Relaxed structures: F-43m ZnTe(110) on C2/c Y2SiO5(10-1)

6 cells of ZnTe(110) on 2 of Y2SiO5(10-1), with [001] along [101]; the film is strained by +3.9% and +2.6% in the plane and −1.8% along its normal. The learned potential PET-MAD placed the film on the substrate, for up to three pairs of terminations. DFT then relaxed up to 6 Å on each side of the interface, with the rest of the substrate held and the rest of the film rigid, and the same atoms of each slab alone.

The strained slab of F-43m ZnTe(110) alone (54 Te and 54 Zn atoms), relaxed in r2SCAN+rVV10:
108
Lattice="0 12.4875 0 -13.4079 0 0 0 0 30.24" pbc="T T F"
Te -5.029 0.951 6.547
Te -9.496 7.197 6.549
Te -5.027 7.196 6.55
Te -0.559 7.197 6.548
Te -9.498 0.953 6.55
Te -0.559 0.953 6.55
Zn -11.733 6.022 7.237
Zn -7.263 6.02 7.237
Zn -2.795 6.021 7.236
Zn -11.733 12.264 7.238
Zn -7.266 12.264 7.236
Zn -2.795 12.264 7.237
Zn -9.494 2.428 8.736
Zn -5.026 2.426 8.734
Zn -0.556 2.43 8.734
Zn -9.494 8.674 8.734
Zn -5.025 8.671 8.735
Zn -0.557 8.672 8.735
Te -11.73 3.936 8.797
Te -7.261 3.935 8.798
Te -2.795 3.935 8.797
Te -11.732 10.179 8.799
Te -7.259 10.18 8.797
Te -2.793 10.179 8.798
Te -9.494 0.83 10.889
Te -5.025 0.831 10.888
Te -0.556 0.832 10.887
Zn -11.727 5.56 10.918
Zn -7.259 5.56 10.918
Zn -2.789 5.559 10.917
Te -9.494 7.076 10.887
Te -5.024 7.074 10.889
Te -0.555 7.075 10.888
Zn -11.728 11.803 10.918
Zn -7.258 11.803 10.917
Zn -2.789 11.803 10.918
Zn -9.493 2.426 13.009
Zn -5.024 2.426 13.009
Zn -0.554 2.426 13.009
Te -11.728 3.939 13.009
Te -7.259 3.939 13.009
Te -2.79 3.939 13.009
Zn -9.493 8.67 13.009
Zn -5.024 8.67 13.009
Zn -0.554 8.67 13.009
Te -11.728 10.182 13.009
Te -7.259 10.182 13.009
Te -2.79 10.182 13.009
Te -9.494 0.817 15.122
Te -5.024 0.817 15.122
Te -0.555 0.817 15.122
Zn -11.728 5.548 15.122
Zn -7.258 5.548 15.122
Zn -2.789 5.548 15.122
Te -9.494 7.06 15.122
Te -5.024 7.06 15.122
Te -0.555 7.06 15.122
Zn -11.728 11.792 15.122
Zn -7.258 11.792 15.122
Zn -2.789 11.792 15.122
Zn -9.493 2.426 17.235
Zn -5.024 2.426 17.235
Zn -0.554 2.426 17.235
Te -11.728 3.939 17.234
Te -7.259 3.939 17.234
Te -2.79 3.939 17.234
Zn -9.493 8.67 17.235
Zn -5.024 8.67 17.235
Zn -0.554 8.67 17.235
Te -11.728 10.182 17.234
Te -7.259 10.182 17.234
Te -2.79 10.182 17.234
Zn -11.726 5.558 19.325
Zn -7.256 5.558 19.325
Zn -2.787 5.558 19.325
Zn -11.726 11.802 19.325
Zn -7.256 11.802 19.325
Zn -2.787 11.802 19.325
Te -9.493 0.828 19.354
Te -5.023 0.828 19.354
Te -0.554 0.828 19.354
Te -9.493 7.072 19.354
Te -5.023 7.072 19.354
Te -0.554 7.072 19.354
Te -11.73 3.934 21.445
Te -7.261 3.934 21.445
Te -2.791 3.934 21.445
Te -11.73 10.178 21.445
Te -7.261 10.178 21.445
Te -2.791 10.178 21.445
Zn -9.494 2.429 21.505
Zn -5.024 2.429 21.505
Zn -0.555 2.429 21.505
Zn -9.494 8.672 21.505
Zn -5.024 8.672 21.505
Zn -0.555 8.672 21.505
Zn -11.73 6.019 23.007
Zn -7.261 6.019 23.007
Zn -2.792 6.019 23.007
Zn -11.73 12.262 23.007
Zn -7.261 12.262 23.007
Zn -2.792 12.262 23.007
Te -9.494 0.96 23.693
Te -5.025 0.96 23.693
Te -0.555 0.96 23.693
Te -9.494 7.203 23.693
Te -5.025 7.203 23.693
Te -0.555 7.203 23.693

The interface (160 O, 32 Si, 54 Te, 64 Y and 54 Zn atoms), relaxed in r2SCAN+rVV10:
364
Lattice="0 12.4875 0 -13.4079 0 0 0 0 53.76" pbc="T T F"
O -10.424 3.178 7.409
O -3.72 3.178 7.409
O -13.013 9.418 7.383
O -6.309 9.418 7.383
O -11.624 0.654 7.545
O -4.92 0.654 7.545
O -11.823 6.897 7.549
O -5.119 6.897 7.549
Y -11.698 4.808 8.108
Y -4.994 4.808 8.108
Y -11.753 11.051 8.102
Y -5.049 11.051 8.102
Si -12.64 8.102 8.247
Si -5.936 8.102 8.247
Si -10.818 1.858 8.258
Si -4.114 1.858 8.258
O -7.081 4.35 8.338
O -0.377 4.35 8.338
O -9.669 10.589 8.339
O -2.965 10.589 8.339
O -9.497 1.316 9.096
O -2.793 1.316 9.096
Y -7.441 2.315 9.052
Y -0.737 2.315 9.052
O -7.265 7.563 9.074
O -0.561 7.563 9.074
Y -9.325 8.552 9.054
Y -2.621 8.552 9.054
O -11.886 2.506 9.373
O -5.182 2.506 9.373
O -11.584 8.751 9.374
O -4.88 8.751 9.374
O -7.081 0.091 9.741
O -0.377 0.091 9.741
O -9.677 6.327 9.741
O -2.973 6.327 9.741
Y -7.578 5.545 10.144
Y -0.874 5.545 10.144
Y -9.175 11.784 10.149
Y -2.471 11.784 10.149
O -12.025 5.298 10.321
O -5.321 5.298 10.321
O -11.437 11.54 10.317
O -4.733 11.54 10.317
O -7.439 3.351 10.935
O -0.736 3.351 10.935
O -9.323 9.591 10.936
O -2.619 9.591 10.936
Si -10.657 5.924 10.981
Si -3.953 5.924 10.981
Si -12.803 12.168 10.977
Si -6.099 12.168 10.977
Y -11.762 3.095 11.511
Y -5.058 3.095 11.511
Y -11.702 9.342 11.511
Y -4.998 9.342 11.511
O -10.036 4.613 11.716
O -3.332 4.613 11.716
O -6.728 10.858 11.708
O -0.025 10.858 11.708
O -12.49 0.916 11.947
O -5.786 0.916 11.947
O -10.968 7.162 11.947
O -4.264 7.162 11.947
O -7.665 5.852 12.465
O -0.961 5.852 12.465
O -9.094 12.095 12.467
O -2.389 12.095 12.467
O -10.065 2.121 12.752
O -3.361 2.121 12.752
O -13.399 8.365 12.752
O -6.695 8.365 12.752
Y -8.346 3.652 12.943
Y -1.642 3.652 12.943
Y -8.414 9.896 12.943
Y -1.71 9.896 12.943
O -12.759 3.321 13.423
O -6.055 3.321 13.423
O -10.705 9.565 13.423
O -4.001 9.565 13.423
Si -9.445 0.807 13.495
Si -2.741 0.807 13.495
Si -7.315 7.051 13.495
Si -0.611 7.051 13.495
Y -12.559 1.166 14.166
Y -5.855 1.166 14.166
O -8.118 1.431 14.238
O -1.414 1.431 14.238
Y -10.905 7.409 14.166
Y -4.201 7.409 14.166
O -8.642 7.675 14.238
O -1.938 7.675 14.238
O -10.494 0.32 14.641
O -3.79 0.32 14.641
O -12.97 6.564 14.641
O -6.266 6.564 14.641
O -10.494 5.276 14.841
O -3.79 5.276 14.841
O -12.97 11.52 14.841
O -6.266 11.52 14.841
O -8.118 4.165 15.243
O -1.414 4.165 15.243
O -8.642 10.408 15.243
O -1.938 10.408 15.243
Y -12.559 4.43 15.316
Y -5.855 4.43 15.316
Y -10.905 10.674 15.316
Y -4.201 10.674 15.316
Si -9.445 4.789 15.987
Si -2.741 4.789 15.987
Si -7.315 11.032 15.987
Si -0.611 11.032 15.987
O -12.759 2.274 16.058
O -6.055 2.274 16.058
O -10.705 8.518 16.058
O -4.001 8.518 16.058
Y -8.346 1.943 16.539
Y -1.642 1.943 16.539
Y -8.414 8.187 16.539
Y -1.71 8.187 16.539
O -10.065 3.474 16.73
O -3.361 3.474 16.73
O -13.399 9.718 16.73
O -6.695 9.718 16.73
O -9.074 6.005 16.98
O -2.37 6.005 16.98
O -7.686 12.249 16.98
O -0.982 12.249 16.98
O -12.426 4.715 17.567
O -5.722 4.715 17.567
O -11.038 10.959 17.567
O -4.334 10.959 17.567
O -10.047 1.002 17.818
O -3.344 1.002 17.818
O -6.713 7.246 17.818
O -0.009 7.246 17.818
Y -11.765 2.533 18.009
Y -5.062 2.533 18.009
Y -11.698 8.777 18.009
Y -4.994 8.777 18.009
O -7.353 2.202 18.489
O -0.649 2.202 18.489
O -9.407 8.446 18.489
O -2.703 8.446 18.489
Si -12.797 5.932 18.561
Si -6.093 5.932 18.561
Si -10.667 12.175 18.561
Si -3.963 12.175 18.561
Y -7.553 0.046 19.232
Y -0.849 0.046 19.232
Y -9.207 6.29 19.232
Y -2.503 6.29 19.232
O -11.994 0.312 19.305
O -5.29 0.312 19.305
O -11.47 6.556 19.305
O -4.766 6.556 19.305
O -7.142 5.444 19.707
O -0.438 5.444 19.707
O -9.618 11.688 19.707
O -2.914 11.688 19.707
O -9.618 4.157 19.907
O -2.914 4.157 19.907
O -7.142 10.4 19.907
O -0.438 10.4 19.907
O -11.994 3.046 20.31
O -5.29 3.046 20.31
O -11.47 9.289 20.31
O -4.766 9.289 20.31
Y -7.553 3.311 20.382
Y -0.849 3.311 20.382
Y -9.207 9.555 20.382
Y -2.503 9.555 20.382
O -7.353 1.155 21.125
O -0.649 1.155 21.125
Si -10.667 3.669 21.053
Si -3.963 3.669 21.053
O -9.407 7.399 21.125
O -2.703 7.399 21.125
Si -12.797 9.913 21.053
Si -6.093 9.913 21.053
Y -11.765 0.824 21.605
Y -5.062 0.824 21.605
Y -11.698 7.068 21.605
Y -4.994 7.068 21.605
O -10.043 2.355 21.776
O -3.339 2.365 21.807
O -6.704 8.591 21.802
O -0.012 8.59 21.8
O -11.028 4.904 22.026
O -4.315 4.883 22.071
O -12.457 11.122 22.066
O -5.76 11.111 22.09
O -7.655 3.597 22.625
O -0.909 3.564 22.631
O -9.076 9.821 22.605
O -2.41 9.779 22.631
O -10.056 12.36 22.744
O -3.332 12.35 22.754
O -6.652 6.115 22.93
Y -8.368 1.408 23.024
O -13.305 6.08 23.013
Y -1.701 7.594 23.049
Y -1.636 1.39 23.067
Y -8.413 7.621 23.05
O -10.763 7.471 23.537
Si -2.784 11.047 23.55
Si -9.483 11.064 23.533
O -12.7 1.1 23.603
O -5.989 1.084 23.591
Si -7.348 4.813 23.641
O -4.048 7.407 23.614
Si -0.625 4.756 23.67
Y -11.066 5.266 24.281
O -2.008 5.406 24.253
O -8.712 5.477 24.276
O -8.173 11.721 24.271
O -1.448 11.672 24.268
Y -4.274 5.214 24.392
Y -12.611 11.412 24.352
Y -5.954 11.38 24.419
O -10.527 10.635 24.699
O -3.84 10.618 24.719
O -10.553 3.201 24.838
O -6.343 4.338 24.838
O -13.078 4.295 24.909
O -8.189 1.955 25.22
O -8.558 8.169 25.23
O -1.524 1.844 25.324
O -3.888 3.105 25.265
O -1.74 8.018 25.28
Y -5.927 2.132 25.45
Y -10.839 8.479 25.426
O -12.897 9.413 25.373
Y -12.473 2.067 25.506
Y -4.051 8.448 25.502
O -6.177 9.297 25.635
Si -9.477 2.686 25.954
O -6.38 0.132 26.145
O -10.677 6.433 26.077
O -13.01 0.055 26.184
Si -2.649 2.643 26.24
O -3.79 6.409 26.21
Si -0.744 8.892 26.28
Si -7.616 8.94 26.358
Y -1.66 12.202 26.536
Y -8.521 12.313 26.488
O -10.278 1.407 26.576
Y -8.676 5.944 26.594
Y -1.711 5.943 26.552
O -8.891 3.836 26.892
O -1.692 10.047 26.858
O -8.429 10.226 26.855
O -1.949 3.873 26.96
O -3.204 1.434 27.226
O -0.179 7.743 27.304
O -7.55 7.768 27.494
Zn -3.588 1.218 29.207
Zn -12.794 7.464 29.159
Te -5.864 5.751 29.287
Te -10.36 6.226 29.336
Te -10.242 12.183 29.347
Te -5.848 12.212 29.254
Zn -7.9 7.472 29.446
Te -1.52 5.993 29.646
Te -1.275 12.351 29.593
Zn -8.018 0.931 30.019
Zn -12.388 0.991 29.98
Zn -3.817 7.12 30.003
Te -12.554 9.119 31.331
Te -3.651 2.819 31.388
Zn -10.305 4.632 31.408
Te -8.013 9.182 31.431
Te -12.495 3.033 31.532
Te -8.118 3.007 31.523
Zn -5.808 4.398 31.5
Te -3.665 9.236 31.491
Zn -10.299 10.585 31.451
Zn -1.33 10.594 31.55
Zn -5.869 10.805 31.471
Zn -1.464 4.289 31.61
Zn -12.546 7.576 33.527
Zn -12.534 1.302 33.599
Zn -8.127 1.318 33.6
Zn -3.62 1.296 33.565
Te -5.835 6.036 33.59
Te -1.381 6.039 33.617
Te -10.299 6.086 33.613
Zn -8.054 7.574 33.559
Zn -3.615 7.556 33.595
Te -10.325 12.244 33.563
Te -5.874 12.319 33.625
Te -1.374 12.279 33.609
Te -12.551 2.916 35.695
Te -8.082 2.916 35.695
Te -3.613 2.916 35.695
Zn -10.316 4.428 35.696
Zn -5.847 4.428 35.696
Zn -1.377 4.428 35.696
Te -12.551 9.16 35.695
Te -8.082 9.16 35.695
Te -3.613 9.16 35.695
Zn -10.316 10.672 35.696
Zn -5.847 10.672 35.696
Zn -1.377 10.672 35.696
Zn -12.551 1.307 37.809
Zn -8.081 1.307 37.809
Zn -3.612 1.307 37.809
Te -10.317 6.038 37.808
Te -5.847 6.038 37.808
Te -1.378 6.038 37.808
Zn -12.551 7.55 37.809
Zn -8.081 7.55 37.809
Zn -3.612 7.55 37.809
Te -10.317 12.282 37.808
Te -5.847 12.282 37.808
Te -1.378 12.282 37.808
Te -12.551 2.916 39.921
Te -8.082 2.916 39.921
Te -3.613 2.916 39.921
Zn -10.316 4.428 39.921
Zn -5.847 4.428 39.921
Zn -1.377 4.428 39.921
Te -12.551 9.16 39.921
Te -8.082 9.16 39.921
Te -3.613 9.16 39.921
Zn -10.316 10.672 39.921
Zn -5.847 10.672 39.921
Zn -1.377 10.672 39.921
Zn -12.549 1.297 42.011
Zn -8.079 1.297 42.011
Zn -3.61 1.297 42.011
Te -10.316 6.027 42.041
Te -5.846 6.027 42.041
Te -1.377 6.027 42.041
Zn -12.549 7.541 42.011
Zn -8.079 7.541 42.011
Zn -3.61 7.541 42.011
Te -10.316 12.27 42.041
Te -5.846 12.27 42.041
Te -1.377 12.27 42.041
Te -12.553 2.921 44.132
Te -8.084 2.921 44.132
Te -3.614 2.921 44.132
Te -12.553 9.165 44.132
Te -8.084 9.165 44.132
Te -3.614 9.165 44.132
Zn -10.317 4.426 44.192
Zn -5.847 4.426 44.192
Zn -1.378 4.426 44.192
Zn -10.317 10.67 44.192
Zn -5.847 10.67 44.192
Zn -1.378 10.67 44.192
Zn -12.553 0.836 45.694
Zn -8.084 0.836 45.694
Zn -3.615 0.836 45.694
Zn -12.553 7.08 45.694
Zn -8.084 7.08 45.694
Zn -3.615 7.08 45.694
Te -10.317 5.895 46.38
Te -5.848 5.895 46.38
Te -1.378 5.895 46.38
Te -10.317 12.139 46.38
Te -5.848 12.139 46.38
Te -1.378 12.139 46.38
